Relaxed structures: P-4m2 HgCdTe2(001) [zincblende (100)] on I-42m Cu2CdSnTe4(001)

2 cells of HgCdTe2(001) on 1 of Cu2CdSnTe4(001), with [110] along [100]; the film is strained by −4.7% and −4.7% in the plane and +6.5% along its normal. The learned potential PET-MAD placed the film on the substrate, for up to three pairs of terminations. DFT then relaxed up to 6 Å on each side of the interface, with the rest of the substrate held and the rest of the film rigid, and the same atoms of each slab alone.

The strained slab of P-4m2 HgCdTe2(001) [zincblende (100)] alone (8 Cd, 8 Hg and 16 Te atoms), relaxed in r2SCAN+rVV10:
32
Lattice="6.2137 0 0 0 6.2137 0 0 0 38.4" pbc="T T F"
Hg 3.111 0.012 6.803
Te 4.964 1.867 6.95
Te 1.257 4.374 6.942
Cd 6.209 0.009 8.733
Cd 3.102 3.118 8.732
Te 1.569 1.544 10.476
Te 4.655 4.67 10.477
Hg 3.118 0.004 12.225
Hg 0.011 3.111 12.225
Te 4.672 1.557 13.977
Te 1.565 4.664 13.977
Cd 0.011 0.004 15.714
Cd 3.118 3.111 15.714
Te 1.565 1.557 17.451
Te 4.672 4.664 17.451
Hg 3.118 0.004 19.203
Hg 0.011 3.111 19.203
Te 4.672 1.557 20.955
Te 1.565 4.664 20.955
Cd 0.011 0.004 22.692
Cd 3.118 3.111 22.692
Te 1.565 1.557 24.429
Te 4.672 4.664 24.429
Hg 3.118 0.004 26.181
Hg 0.011 3.111 26.181
Te 4.686 1.563 27.929
Te 1.556 4.65 27.928
Cd 0.019 0.005 29.674
Cd 3.121 3.105 29.67
Te 1.865 1.258 31.469
Te 4.37 4.965 31.454
Hg 0.005 3.106 31.597
